Relaxed surfaces of CaZn4Se5 (P3m1)

Miller indices refer to the conventional cell with roughly a = 4.1 Å, c = 33.5 Å. A slab's termination, or an adsorbate's site, needn't be the most stable one. Unless it was free, the lattice is the bulk crystal's, which may come from another functional.

A (11-21) slab (12 Ca, 60 Se and 48 Zn atoms), relaxed in r2SCAN with the first 44 atoms held:
120
Lattice="7.0178 0 0 3.5089 33.5237 0 0 0 27.0211" pbc="T T F"
Zn 2.339 3.761 11.365
Se 4.679 4.708 11.422
Ca 7.018 6.888 11.554
Se 2.339 8.305 11.64
Zn 2.339 10.701 11.785
Se 7.018 11.534 11.836
Zn 7.018 13.948 11.982
Se 2.339 14.794 12.033
Zn 2.339 17.208 12.179
Se 7.018 18.053 12.23
Zn 7.018 20.467 12.377
Se 2.339 21.312 12.428
Zn 9.357 23.727 12.574
Se 7.018 24.572 12.625
Zn 7.018 26.987 12.771
Se 9.357 27.826 12.822
Zn 9.357 30.229 12.968
Se 7.018 31.183 13.025
Se 5.848 1.253 13.243
Ca 4.679 33.361 13.157
Zn 5.848 3.639 13.387
Se 1.17 4.585 13.445
Ca 3.509 6.765 13.577
Se 5.848 8.183 13.662
Zn 5.848 10.579 13.807
Se 3.509 11.411 13.858
Zn 3.509 13.826 14.004
Se 5.848 14.671 14.055
Zn 5.848 17.086 14.201
Se 3.509 17.93 14.252
Zn 3.509 20.345 14.399
Se 5.848 21.19 14.45
Zn 5.848 23.604 14.596
Se 3.509 24.449 14.647
Zn 3.509 26.865 14.793
Se 5.848 27.703 14.844
Zn 5.848 30.107 14.99
Se 3.509 31.061 15.047
Ca 8.187 33.239 15.179
Se 2.339 1.131 15.265
Zn 2.339 3.516 15.409
Se 4.679 4.463 15.467
Ca 7.018 6.643 15.599
Se 2.339 8.06 15.685
Se 2.61 8.417 7.119
Ca 7.306 7.098 7.535
Se 7.026 11.643 7.73
Se 2.424 14.971 7.928
Se 6.949 18.24 8.131
Zn 2.065 10.492 8.173
Se 2.408 21.518 8.328
Zn 7.427 13.846 8.487
Se 6.936 24.793 8.523
Se 5.864 1.504 8.684
Zn 1.966 17.151 8.693
Se 9.389 28.09 8.73
Zn 7.394 20.423 8.889
Ca 4.689 33.503 9.039
Zn 8.972 23.699 9.083
Se 6.953 31.556 9.057
Zn 7.359 26.974 9.283
Se 1.139 4.949 9.422
Se 5.892 8.364 9.424
Ca 3.451 7.061 9.494
Zn 8.876 30.234 9.497
Zn 5.898 10.815 9.738
Se 3.533 11.577 9.795
Zn 6.236 3.487 9.855
Zn 3.474 14.052 9.93
Se 5.835 14.869 10.017
Zn 5.886 17.331 10.13
Se 3.536 18.16 10.24
Zn 3.475 20.615 10.328
Se 5.826 21.433 10.439
Zn 5.878 23.885 10.528
Se 3.524 24.708 10.63
Zn 3.458 27.157 10.721
Se 5.805 27.987 10.84
Ca 4.743 0.064 10.908
Zn 5.882 30.428 10.932
Se 3.493 31.388 10.953
Se 2.289 1.409 11.052
Zn 2.34 10.464 15.862
Se 7.004 11.253 15.868
Se 2.321 14.532 16.045
Zn 6.984 13.691 16.067
Se 7.037 17.814 16.234
Zn 2.366 16.975 16.259
Se 2.323 21.082 16.43
Zn 6.992 20.258 16.461
Se 7.037 24.349 16.621
Zn 9.382 23.528 16.664
Se 9.343 27.649 16.808
Zn 7.014 26.804 16.861
Se 7.011 30.987 16.972
Zn 9.362 30.12 17.126
Zn 5.493 9.951 17.325
Se 5.843 0.973 17.449
Zn 5.866 3.382 17.396
Se 1.163 4.413 17.388
Zn 3.906 13.337 17.463
Ca 4.889 33.234 17.647
Ca 3.568 6.498 17.715
Zn 5.467 16.63 17.659
Se 3.46 11.084 17.934
Zn 3.89 19.901 17.859
Se 5.998 7.792 18.025
Zn 5.466 23.182 18.055
Se 5.927 14.381 18.151
Zn 3.891 26.472 18.238
Se 3.432 17.646 18.344
Zn 5.421 29.715 18.397
Se 5.922 20.922 18.543
Se 3.437 24.206 18.735
Zn 2.516 3.153 18.914
Se 5.931 27.473 18.92
Se 3.547 30.972 18.995
Se 4.64 4.22 19.386
Se 2.151 1.125 20.023
Ca 4.95 1.476 19.991

A (10-10) slab (6 Ca, 30 Se and 24 Zn atoms), relaxed in r2SCAN with the first 30 atoms held:
60
Lattice="4.0518 0 0 0 33.4625 0 0 0 25.5468" pbc="T T F"
Se 0 1.624 11.019
Zn 0 4.013 11.019
Se 0 8.566 11.019
Zn 0 10.966 11.019
Se 0 15.066 11.019
Zn 0 17.485 11.019
Se 0 21.596 11.019
Zn 0 24.015 11.019
Se 0 28.122 11.019
Zn 0 30.53 11.019
Ca 2.026 0.205 12.189
Se 2.026 4.962 12.189
Ca 0 7.145 13.358
Se 0 11.8 13.358
Zn 0 14.219 13.358
Se 0 18.331 13.358
Zn 0 20.75 13.358
Se 0 24.862 13.358
Zn 0 27.282 13.358
Se 0 31.486 13.358
Se 2.026 1.624 14.528
Zn 2.026 4.013 14.528
Se 2.026 8.566 14.528
Zn 2.026 10.966 14.528
Se 2.026 15.066 14.528
Zn 2.026 17.485 14.528
Se 2.026 21.596 14.528
Zn 2.026 24.015 14.528
Se 2.026 28.122 14.528
Zn 2.026 30.53 14.528
Se 2.026 1.453 7.111
Zn 2.026 3.498 8.153
Ca 0 0.201 8.588
Se 0 4.893 8.678
Se 2.026 11.659 9.784
Se 2.026 18.176 9.798
Se 2.026 24.704 9.8
Ca 2.026 6.995 9.958
Se 2.026 31.536 10.01
Zn 2.026 13.853 10.469
Zn 2.026 20.371 10.476
Zn 2.026 26.904 10.465
Ca 0 0.114 15.592
Se 0 5.002 15.566
Se 2.026 31.558 16.848
Ca 2.026 7.123 16.943
Se 2.026 11.65 16.898
Zn 2.026 14.145 16.902
Se 2.026 18.303 16.868
Zn 2.026 20.786 16.909
Se 2.026 24.881 16.862
Zn 2.026 27.359 16.911
Zn 0 17.059 17.394
Zn 0 23.66 17.42
Zn 0 30.244 17.361
Zn 0 10.359 17.471
Se 0 14.862 18.09
Se 0 21.466 18.116
Se 0 28.07 18.106
Se 0 8.29 18.483
